Relaxed surfaces of BMg3N3 (P63/mmc)

Miller indices refer to the conventional cell with roughly a = 3.5 Å, c = 16.0 Å. A slab's termination, or an adsorbate's site, needn't be the most stable one. Unless it was free, the lattice is the bulk crystal's, which may come from another functional.

A (10-10) slab (8 B, 24 Mg and 24 N atoms), relaxed in r2SCAN:
56
Lattice="3.5294 0 0 0 15.9947 0 0 0 25.5274" pbc="T T F"
Mg 0 10.027 7.236
N 0 11.996 7.198
Mg 0 13.965 7.236
N 1.765 9.216 7.993
N 1.765 14.776 7.993
B 1.765 0.136 8.143
B 1.765 7.862 8.143
Mg 1.765 11.996 8.121
N 1.765 1.435 8.378
Mg 1.765 3.999 8.443
N 1.765 6.562 8.378
Mg 0 1.934 9.299
N 0 3.999 9.283
Mg 0 6.064 9.299
Mg 1.765 9.929 10.1
N 1.765 11.996 10.148
Mg 1.765 14.063 10.1
N 0 9.315 11.114
Mg 0 11.996 11.146
N 0 14.677 11.114
B 0 0.015 11.239
B 0 7.982 11.239
Mg 0 3.999 11.342
N 0 1.344 11.368
N 0 6.654 11.368
N 1.765 3.999 12.338
Mg 1.765 1.955 12.362
Mg 1.765 6.042 12.362
Mg 0 9.953 13.165
N 0 11.996 13.189
Mg 0 14.039 13.165
N 1.765 9.341 14.16
Mg 1.765 11.996 14.185
N 1.765 14.651 14.16
B 1.765 8.012 14.289
B 1.765 15.98 14.289
N 1.765 1.318 14.414
Mg 1.765 3.999 14.381
N 1.765 6.68 14.414
Mg 0 1.932 15.427
N 0 3.999 15.38
Mg 0 6.066 15.427
Mg 1.765 9.931 16.229
N 1.765 11.996 16.244
Mg 1.765 14.061 16.229
N 0 9.433 17.149
Mg 0 11.996 17.085
N 0 14.559 17.149
Mg 0 3.999 17.406
B 0 8.133 17.385
B 0 15.859 17.385
N 0 1.218 17.534
N 0 6.779 17.534
Mg 1.765 2.029 18.292
N 1.765 3.999 18.329
Mg 1.765 5.968 18.292

A (0001) slab (2 B, 6 Mg and 6 N atoms), relaxed in r2SCAN with the first 6 atoms held:
14
Lattice="3.5294 0 0 -1.7647 3.0566 0 0 0 28.2782" pbc="T T F"
B 0 0 11.159
N 0 0 12.495
Mg 0 2.038 13.121
Mg 0 0 15.157
N 0 2.038 15.157
Mg 0 2.038 17.194
Mg 0 0 6.788
N 1.765 1.019 7.081
Mg 1.765 1.019 9.126
N 0 0 9.832
N 0 0 17.887
B 0 0 19.211
N 0 0 20.567
Mg 1.765 1.019 21.123

A (21-30) slab (18 B, 54 Mg and 54 N atoms), relaxed in r2SCAN:
126
Lattice="9.3379 0 0 0 15.9947 0 0 0 24.3323" pbc="T T F"
N 0.71 11.999 7.103
Mg 0.822 10.037 7.175
Mg 0.587 13.969 7.195
B 2.677 7.758 7.54
Mg 2.793 4.347 7.645
N 2.834 6.429 7.639
N 2.52 9.074 7.578
Mg 2.608 12.343 7.588
N 2.553 14.433 7.566
B 2.739 15.758 7.551
N 2.881 1.076 7.672
Mg 4.574 2.039 8.005
N 4.73 3.986 7.962
Mg 4.774 5.95 8.073
Mg 6.647 10.082 8.331
N 6.655 12.026 8.383
N 8.595 9.437 8.481
Mg 6.706 13.96 8.49
N 8.581 14.844 8.52
B 8.659 0.196 8.644
Mg 8.665 11.844 8.581
B 8.668 8.089 8.652
N 8.763 1.498 8.857
Mg 1.507 1.89 8.938
Mg 8.752 3.654 8.895
N 8.752 6.802 8.9
N 1.367 3.971 8.977
Mg 1.303 6.072 9.101
Mg 3.269 9.93 9.281
N 3.327 11.989 9.418
Mg 3.324 14.062 9.505
B 5.347 0.09 9.841
B 5.372 8.067 9.807
N 5.303 9.401 9.768
N 5.307 14.75 9.822
N 5.404 1.423 9.88
Mg 5.403 3.85 9.887
N 5.438 6.735 9.855
Mg 5.284 11.883 9.867
Mg 7.404 6.02 10.203
N 7.379 3.972 10.288
Mg 7.391 1.913 10.4
Mg 9.256 9.937 10.526
N 9.327 11.996 10.521
Mg 0.031 14.048 10.459
Mg 1.977 11.815 10.946
B 2.005 0.124 10.984
N 2.051 1.458 11.021
Mg 2.042 3.815 10.953
N 2.07 6.763 11
B 2.011 8.098 10.968
N 1.955 9.435 10.953
N 1.959 14.784 10.955
Mg 4.02 6.026 11.317
N 4.035 3.987 11.39
Mg 4.066 1.951 11.485
Mg 5.951 14.03 11.719
Mg 5.973 9.95 11.798
N 5.961 11.988 11.794
N 7.961 9.213 12.015
Mg 7.986 12.146 12.047
N 7.988 14.546 12.041
B 8.003 7.881 12.113
Mg 8.028 4.142 12.226
N 8.045 6.55 12.225
B 8.008 15.877 12.165
N 8.025 1.215 12.278
N 0.71 3.994 12.489
Mg 0.766 6.033 12.459
Mg 0.653 1.956 12.58
Mg 2.585 14.033 12.813
Mg 2.667 9.955 12.917
N 2.636 11.992 12.882
N 4.609 9.199 13.236
N 4.714 1.19 13.329
Mg 4.695 4.179 13.321
N 4.709 6.53 13.307
B 4.657 7.864 13.273
Mg 4.627 12.19 13.338
N 4.605 14.513 13.278
B 4.663 15.847 13.32
Mg 6.662 1.939 13.747
N 6.684 3.994 13.751
Mg 6.728 6.053 13.82
Mg 8.682 9.924 13.868
N 8.633 11.974 13.988
Mg 8.535 14.022 14.088
Mg 1.389 4.135 14.412
B 1.318 7.908 14.436
N 1.254 9.239 14.385
Mg 1.268 12.148 14.386
N 1.246 14.552 14.421
N 1.368 1.227 14.48
N 1.37 6.576 14.478
B 1.307 15.886 14.459
Mg 3.359 1.923 14.784
N 3.346 3.998 14.849
Mg 3.395 6.054 14.979
Mg 5.223 9.87 15.134
N 5.304 11.983 15.31
N 7.272 9.493 15.391
Mg 7.26 11.653 15.38
Mg 5.303 14.067 15.391
N 7.216 14.799 15.405
B 7.338 0.089 15.638
B 7.357 8.189 15.614
Mg 7.353 3.865 15.685
N 7.418 6.844 15.746
N 7.44 1.435 15.803
Mg 0.072 2.074 15.855
N 0.022 4.016 15.896
Mg 9.265 5.951 15.874
Mg 1.863 10.049 16.183
N 1.942 12.009 16.312
Mg 2.148 13.956 16.258
N 3.786 9.541 16.641
Mg 3.87 11.636 16.648
N 3.847 14.915 16.596
B 3.956 0.234 16.738
N 4.104 1.57 16.75
Mg 4.067 3.691 16.68
N 4.171 6.906 16.662
B 3.97 8.213 16.727
Mg 5.918 5.996 17.01
Mg 6.037 2.063 17.195
N 5.968 4.039 17.165

A (10-16) slab (12 B, 36 Mg and 36 N atoms), relaxed in r2SCAN:
84
Lattice="3.5294 0 0 0 24.3344 0 0 0 26.3795" pbc="T T F"
Mg 1.765 23.454 7.158
N 0 3.914 7.259
Mg 1.765 3.052 7.545
N 1.765 16.38 7.625
N 0 23.864 7.796
B 0 4.937 8.089
Mg 1.765 20.197 8.329
Mg 1.765 14.622 8.382
B 1.765 17.395 8.411
N 0 10.868 8.817
Mg 1.765 10.045 8.893
N 0 5.922 9.018
Mg 1.765 6.96 9.194
Mg 0 0.9 9.273
N 1.765 1.996 9.299
N 1.765 18.456 9.313
Mg 0 22.441 9.301
N 0 14.163 9.375
N 1.765 21.584 9.794
Mg 0 12.28 10.214
B 1.765 2.909 10.268
B 0 15.1 10.321
Mg 0 17.899 10.322
N 1.765 8.565 10.356
Mg 0 4.958 10.955
Mg 1.765 19.888 11.051
N 0 23.977 11.073
N 1.765 3.827 11.233
Mg 0 7.995 11.245
N 0 16.02 11.293
N 1.765 12.081 11.446
Mg 1.765 22.858 11.438
Mg 1.765 10.06 11.829
N 0 19.309 11.868
B 0 0.536 12.073
N 0 6.321 12.433
Mg 1.765 15.686 12.402
B 1.765 12.933 12.462
N 0 9.503 12.913
Mg 1.765 2.654 13.025
N 0 1.417 13.076
Mg 1.765 5.529 13.128
Mg 0 17.801 13.252
N 1.765 21.913 13.304
Mg 0 20.676 13.355
N 1.765 13.827 13.467
B 0 10.397 13.917
N 1.765 17.009 13.946
Mg 0 7.644 13.978
B 1.765 22.794 14.307
N 1.765 4.021 14.512
Mg 0 13.27 14.55
Mg 0 0.472 14.942
N 0 11.249 14.933
N 1.765 7.31 15.087
Mg 1.765 15.335 15.134
N 0 19.503 15.147
Mg 0 3.441 15.329
N 1.765 23.687 15.306
Mg 1.765 18.371 15.425
N 0 14.765 16.024
Mg 1.765 5.431 16.057
B 1.765 8.23 16.059
B 0 20.421 16.111
Mg 1.765 11.05 16.165
N 0 1.746 16.585
N 1.765 9.167 17.005
Mg 1.765 0.889 17.079
N 0 4.874 17.066
N 0 21.334 17.08
Mg 1.765 22.43 17.106
Mg 0 16.369 17.185
N 1.765 17.408 17.362
Mg 0 13.285 17.486
N 1.765 12.462 17.563
B 0 5.934 17.968
Mg 0 8.708 17.998
Mg 0 3.132 18.05
B 1.765 18.393 18.29
N 1.765 23.801 18.583
N 0 6.95 18.755
Mg 0 20.277 18.834
N 1.765 19.415 19.121
Mg 0 24.21 19.222

A (10-16) slab (18 B, 54 Mg and 54 N atoms), relaxed in r2SCAN:
126
Lattice="3.5294 0 0 0 24.3344 0 0 0 32.4067" pbc="T T F"
Mg 1.765 23.558 7.191
N 0 3.956 7.334
N 1.765 16.424 7.545
Mg 1.765 3.085 7.609
N 0 23.97 7.836
B 0 4.975 8.168
Mg 1.765 14.661 8.288
B 1.765 17.441 8.332
Mg 1.765 20.258 8.308
N 0 10.789 8.688
Mg 1.765 10.014 8.916
N 0 5.959 9.099
N 1.765 18.496 9.237
Mg 1.765 6.998 9.251
N 0 14.165 9.272
Mg 0 22.495 9.291
Mg 0 0.961 9.353
N 1.765 2.063 9.385
N 1.765 21.639 9.772
Mg 0 12.248 10.035
B 0 15.103 10.222
B 1.765 2.976 10.35
Mg 0 17.933 10.252
N 1.765 8.58 10.451
Mg 0 5.009 11.029
Mg 1.765 19.934 11.05
N 0 24.032 11.135
N 0 16.026 11.189
N 1.765 3.89 11.32
Mg 0 8.002 11.314
N 1.765 12.013 11.258
Mg 1.765 22.886 11.441
N 0 19.302 11.816
Mg 1.765 10.076 11.894
B 0 0.584 12.143
B 1.765 12.891 12.251
Mg 1.765 15.678 12.311
N 0 6.36 12.53
N 0 1.464 13.15
Mg 1.765 2.662 13.067
N 0 9.583 13.057
Mg 1.765 5.546 13.192
Mg 0 17.759 13.151
N 1.765 21.819 13.212
N 1.765 13.777 13.254
Mg 0 20.618 13.354
N 1.765 17.004 13.842
Mg 0 7.673 14.075
B 0 10.462 14.072
B 1.765 22.688 14.226
Mg 0 13.343 14.32
N 1.765 4.047 14.582
Mg 0 0.389 15.035
N 0 11.323 15.098
Mg 1.765 15.43 15.144
Mg 0 3.288 15.249
N 1.765 7.328 15.202
N 0 19.514 15.183
N 1.765 23.562 15.233
Mg 1.765 18.334 15.367
N 0 14.672 15.863
Mg 1.765 5.399 16.128
B 1.765 8.21 16.203
B 0 20.377 16.203
Mg 1.765 11.02 16.279
N 0 1.747 16.544
Mg 1.765 22.42 17.039
N 1.765 9.091 17.205
Mg 0 13.132 17.158
N 1.765 17.191 17.173
N 0 21.24 17.224
Mg 1.765 0.989 17.263
N 0 5.097 17.308
Mg 0 16.031 17.371
N 1.765 12.372 17.824
Mg 0 3.077 18.087
B 1.765 18.066 18.181
B 0 5.957 18.335
Mg 0 8.746 18.332
N 1.765 23.75 18.564
Mg 0 20.136 19.053
N 1.765 2.642 19.153
Mg 1.765 10.874 19.215
N 1.765 18.935 19.195
N 0 6.836 19.349
Mg 1.765 13.757 19.34
N 0 14.955 19.257
Mg 0 22.995 19.256
N 0 10.059 19.877
Mg 1.765 0.741 20.096
B 1.765 3.529 20.156
B 0 15.835 20.264
Mg 1.765 6.343 20.512
N 0 21.452 20.59
Mg 1.765 17.868 20.966
N 1.765 4.407 21.149
Mg 0 8.417 21.093
N 1.765 12.53 21.086
N 0 0.393 21.217
N 0 16.722 21.272
Mg 0 11.411 21.377
Mg 1.765 20.82 21.356
N 1.765 7.839 21.956
B 1.765 13.444 22.057
B 0 1.316 22.185
Mg 0 22.821 22.155
Mg 0 4.172 22.372
N 1.765 19.115 22.634
N 1.765 14.356 23.022
N 0 2.254 23.135
Mg 0 15.458 23.053
Mg 0 18.259 23.115
Mg 1.765 9.421 23.155
N 1.765 22.257 23.169
N 0 10.46 23.308
Mg 1.765 6.406 23.491
N 0 5.63 23.718
Mg 1.765 1.758 24.118
Mg 1.765 20.496 24.099
B 1.765 23.313 24.074
B 0 11.445 24.239
N 0 16.784 24.571
Mg 1.765 13.335 24.798
N 1.765 24.33 24.862
N 0 12.463 25.073
Mg 1.765 17.195 25.216

A (21-32) slab (18 B, 54 Mg and 54 N atoms), relaxed in r2SCAN:
126
Lattice="9.3379 0 0 -2.668 16.1607 0 0 0 24.6106" pbc="T T F"
Mg 3.122 2.193 7.431
Mg 0.149 4.096 7.55
N 5.115 1.854 7.556
N 2.124 3.871 7.631
B 5.815 0.707 7.653
N 0.084 6.224 7.713
B -0.062 7.566 7.798
Mg 7.469 9.97 7.796
Mg 2.067 5.832 7.907
N -1.897 11.95 7.914
N -0.191 8.868 8.006
N 4.001 15.934 8.063
Mg -1.999 13.899 8.205
Mg 5.877 3.681 8.396
Mg 0.007 12.223 8.391
Mg 7.815 1.463 8.629
N 7.911 3.528 8.675
N -0.073 14.394 8.703
N 5.991 6.327 8.81
B 5.944 7.655 8.787
Mg 4.063 9.964 8.841
B -0.015 15.717 8.849
N 5.912 9.009 8.861
N 4.018 11.938 8.98
Mg 3.99 14.013 9.01
N 2.66 0.884 9.067
Mg 7.91 5.702 9.075
Mg 5.992 11.914 9.38
Mg 2.65 3.801 9.633
Mg 4.556 1.55 9.697
Mg 0.703 9.579 9.731
N 6.061 14.323 9.779
N 2.695 6.207 9.871
N 4.625 3.584 9.98
B 2.702 7.547 9.951
N 2.703 8.877 10.042
N 0.72 11.613 10.142
B 6.048 15.625 10.066
Mg 4.719 5.607 10.241
N 8.707 0.776 10.359
Mg 2.716 11.808 10.503
Mg 0.638 13.65 10.556
Mg 1.377 1.395 10.681
Mg 8.631 3.33 10.661
Mg 6.644 9.401 10.88
N 2.667 14.157 10.872
N 1.276 3.428 11.037
N -0.726 6.132 11.061
B 2.656 15.464 11.127
B -0.694 7.469 11.167
Mg 1.244 5.459 11.333
N -0.653 8.799 11.305
N 6.692 11.417 11.251
N 5.315 0.615 11.407
Mg -0.641 11.251 11.64
Mg 6.701 13.43 11.614
Mg 7.28 1.169 11.912
Mg 5.326 3.363 11.872
Mg 3.291 9.288 12.067
N -0.686 14.013 12.133
N 7.323 3.2 12.196
N 5.358 5.916 12.261
B 5.336 7.255 12.305
N 5.314 8.593 12.349
B -0.667 15.335 12.305
N 3.349 11.309 12.415
N 2.02 0.496 12.477
Mg 7.381 5.221 12.543
Mg 5.346 11.146 12.739
Mg 3.392 13.34 12.699
Mg 3.971 1.079 12.997
Mg 1.975 3.258 12.971
N 5.357 13.894 13.204
N 1.987 5.71 13.306
Mg 0.09 9.05 13.278
N 3.979 3.092 13.36
B 2.028 7.04 13.444
N 2.06 8.377 13.549
B 5.347 15.205 13.484
N 0.058 11.081 13.573
N 8.004 0.352 13.738
Mg 4.028 5.108 13.731
Mg 2.041 11.179 13.95
Mg -0.043 13.114 13.93
Mg 0.696 0.859 14.054
Mg 7.956 2.701 14.108
N 1.964 13.733 14.252
Mg 5.953 8.902 14.37
N 0.614 2.896 14.468
B 1.956 15.045 14.545
N 7.969 5.632 14.569
N 6.047 10.925 14.631
B 7.97 6.962 14.66
N -1.361 8.302 14.74
N 4.611 0.186 14.832
Mg 0.631 4.93 14.88
Mg 6.116 12.959 14.913
Mg -1.316 10.708 14.978
Mg 4.68 2.595 15.23
Mg 2.762 8.807 15.535
N -1.326 13.625 15.544
Mg 6.682 0.496 15.6
N 6.654 2.571 15.631
Mg 6.609 4.545 15.769
N 4.76 5.5 15.75
B 4.728 6.854 15.823
N 4.681 8.182 15.8
B -1.319 14.953 15.762
N 1.407 0.115 15.908
N 2.761 10.981 15.936
Mg 2.857 13.046 15.982
Mg 1.327 2.286 16.22
Mg 4.795 10.829 16.214
Mg 3.333 0.611 16.406
N 4.003 14.736 16.547
N 1.525 5.641 16.604
N 3.231 2.559 16.696
Mg -0.733 8.678 16.704
Mg 3.203 4.539 16.815
B 1.396 6.943 16.812
N 1.25 8.285 16.898
N -0.79 10.638 16.979
B 4.857 13.802 16.957
Mg 1.185 10.413 17.061
N 5.557 12.655 17.055
Mg -1.788 12.316 17.179

A (11-20) slab (12 B, 36 Mg and 36 N atoms), relaxed in r2SCAN:
84
Lattice="6.1131 0 0 0 15.9947 0 0 0 23.1435" pbc="T T F"
Mg 4.958 2.045 7.216
N 5.109 3.991 7.159
Mg 3.142 4.342 7.242
N 3.197 6.431 7.231
B 3.033 7.76 7.175
Mg 1.16 10.043 7.216
N 1.008 11.988 7.159
Mg 2.976 12.34 7.242
N 2.921 14.428 7.231
B 3.084 15.757 7.175
N 3.229 1.078 7.253
Mg 5.191 5.95 7.275
N 2.888 9.075 7.253
Mg 0.926 13.947 7.275
Mg 2.152 1.934 8.768
Mg 3.965 9.931 8.768
B 6.11 0.108 8.866
N 0.068 1.441 8.86
Mg 0.056 3.829 8.905
N 2.068 3.991 8.886
N 0.073 6.771 8.89
B 0.008 8.105 8.866
N 6.05 9.439 8.86
Mg 6.061 11.826 8.905
N 4.049 11.988 8.886
N 6.044 14.768 8.89
Mg 2.058 6.061 8.995
Mg 4.059 14.058 8.995
Mg 5.083 6.029 10.593
Mg 1.035 14.026 10.593
B 3.055 0.127 10.681
N 3.099 1.462 10.688
Mg 5.185 1.955 10.716
Mg 3.089 3.802 10.661
N 5.131 3.992 10.662
N 3.105 6.789 10.685
B 3.063 8.125 10.681
N 3.019 9.46 10.688
Mg 0.932 9.952 10.716
Mg 3.028 11.799 10.661
N 0.986 11.989 10.662
N 3.012 14.786 10.685
N 0.049 1.199 12.405
N 2.075 3.996 12.428
Mg 0.033 4.186 12.429
Mg 2.129 6.033 12.374
N 0.042 6.526 12.402
B 6.111 7.86 12.409
N 6.069 9.196 12.405
N 4.043 11.994 12.428
Mg 6.085 12.184 12.429
Mg 3.989 14.031 12.374
N 6.075 14.523 12.402
B 0.006 15.858 12.409
Mg 2.026 1.959 12.497
Mg 4.091 9.957 12.497
Mg 5.115 1.927 14.095
Mg 1.003 9.925 14.095
N 3.13 1.217 14.201
N 5.125 3.997 14.204
Mg 3.113 4.159 14.185
N 3.124 6.547 14.23
B 3.053 7.88 14.224
N 2.987 9.215 14.201
N 0.993 11.994 14.204
Mg 3.005 12.157 14.185
N 2.993 14.544 14.23
B 3.064 15.877 14.224
Mg 5.209 6.054 14.322
Mg 0.909 14.051 14.322
Mg 2.135 2.038 15.816
Mg 0.085 3.646 15.848
N 0.172 6.91 15.837
Mg 3.983 10.035 15.816
Mg 6.032 11.643 15.848
N 5.945 14.908 15.837
B 6.09 0.228 15.916
N 0.14 1.557 15.86
N 2.053 3.997 15.932
Mg 1.901 5.943 15.875
B 0.028 8.225 15.916
N 5.977 9.554 15.86
N 4.065 11.994 15.932
Mg 4.216 13.94 15.875

A (10-15) slab (20 B, 60 Mg and 60 N atoms), relaxed in r2SCAN with the first 50 atoms held:
140
Lattice="7.0588 0 0 1.7647 22.1223 0 0 0 25.2519" pbc="T T F"
N 1.765 2.187 10.659
N 5.294 2.187 10.659
N 1.765 16.933 10.657
N 5.294 16.933 10.657
Mg 3.529 12.896 11.027
Mg 7.059 12.896 11.027
Mg 3.529 10.016 11.094
Mg 7.059 10.016 11.094
N 1.765 8.86 11.398
N 5.294 8.86 11.398
Mg 1.765 20.726 11.462
Mg 5.294 20.726 11.462
B 1.765 17.899 11.58
B 5.294 17.899 11.58
Mg 1.765 15.073 11.698
Mg 5.294 15.073 11.698
N 3.529 4.816 11.762
N 7.059 4.816 11.762
Mg 1.765 0.78 12.132
Mg 5.294 0.78 12.132
Mg 1.765 3.66 12.066
Mg 5.294 3.66 12.066
N 3.529 11.489 12.501
N 7.059 11.489 12.501
N 1.765 18.865 12.503
N 5.294 18.865 12.503
B 3.529 5.782 12.685
B 7.059 5.782 12.685
N 3.529 0.076 12.869
N 7.059 0.076 12.869
N 3.529 14.821 12.867
N 7.059 14.821 12.867
Mg 1.765 10.785 13.237
Mg 5.294 10.785 13.237
Mg 1.765 7.905 13.304
Mg 5.294 7.905 13.304
N 3.529 6.748 13.608
N 7.059 6.748 13.608
Mg 3.529 18.614 13.672
Mg 7.059 18.614 13.672
B 3.529 15.788 13.79
B 7.059 15.788 13.79
Mg 3.529 12.961 13.908
Mg 7.059 12.961 13.908
N 1.765 2.704 13.972
N 5.294 2.704 13.972
Mg 3.529 1.548 14.276
Mg 7.059 1.548 14.276
Mg 1.765 20.79 14.342
Mg 5.294 20.79 14.342
N 3.529 8.719 7.546
N 7.059 8.719 7.545
B 1.765 21.845 7.514
B 5.294 21.841 7.51
Mg 1.765 19.514 7.628
Mg 5.294 19.51 7.627
Mg 1.765 3.982 7.774
Mg 5.294 3.982 7.774
Mg 1.765 7.87 7.902
Mg 5.294 7.87 7.902
N 3.529 0.808 8.202
N 7.059 0.812 8.206
N 3.529 15.568 8.181
N 7.059 15.566 8.183
B 3.529 9.815 8.276
B 7.059 9.815 8.274
N 3.53 4.271 8.427
N 7.059 4.269 8.426
N 3.529 19.047 8.546
N 7.059 19.046 8.546
Mg 1.765 14.88 8.618
Mg 5.293 14.88 8.618
N 3.529 10.89 9.102
N 7.059 10.889 9.1
Mg 1.764 11.945 9.058
Mg 5.294 11.945 9.058
Mg 1.766 0.632 9.277
Mg 5.293 0.632 9.277
Mg 3.529 17.079 9.423
Mg 7.059 17.078 9.423
B 3.53 19.993 9.49
B 7.059 19.992 9.49
N 1.764 6.845 9.66
N 5.295 6.845 9.66
Mg 7.059 2.764 9.847
Mg 3.53 5.723 9.83
Mg 7.059 5.722 9.829
Mg 3.529 2.769 9.852
N 1.765 13.522 10.272
N 5.294 13.522 10.272
N 3.529 20.964 10.396
N 7.059 20.963 10.396
B 1.765 7.844 10.537
B 5.294 7.845 10.537
N 3.539 16.811 14.628
N 7.069 16.812 14.628
N 1.774 9.405 14.697
N 5.282 9.406 14.695
B 1.733 3.733 14.823
B 5.328 3.732 14.823
N 5.285 12.75 15.152
N 1.782 12.751 15.153
N 3.516 20.108 15.196
N 7.049 20.109 15.195
Mg 3.53 8.674 15.444
Mg 7.056 8.875 15.389
Mg 3.532 5.816 15.611
Mg 7.061 5.923 15.569
Mg 1.784 16.563 15.622
Mg 5.314 16.561 15.621
N 1.717 4.745 15.676
N 5.345 4.744 15.676
B 1.842 13.778 16.037
B 5.359 13.775 16.036
Mg 2.062 10.908 16.131
Mg 4.987 10.91 16.128
N 3.529 0.668 16.27
N 7.059 0.695 16.293
Mg 3.525 21.775 16.317
Mg 7.065 21.776 16.316
N 5.435 14.848 16.825
N 1.901 14.851 16.827
Mg 3.429 18.667 16.775
Mg 6.958 18.67 16.773
N 7.08 7.429 16.915
N 3.535 7.169 17.022
B 3.529 1.78 17.06
B 7.059 1.805 17.092
N 3.525 10.022 17.198
N 1.644 17.649 17.288
N 5.177 17.644 17.288
Mg 1.775 3.83 17.487
Mg 5.285 3.831 17.488
N 7.049 8.617 17.586
Mg 3.663 15.994 17.598
Mg 7.189 16.004 17.599
Mg 2.107 8.42 17.66
Mg 4.933 8.442 17.68
N 3.53 2.89 17.756
N 7.059 2.913 17.795
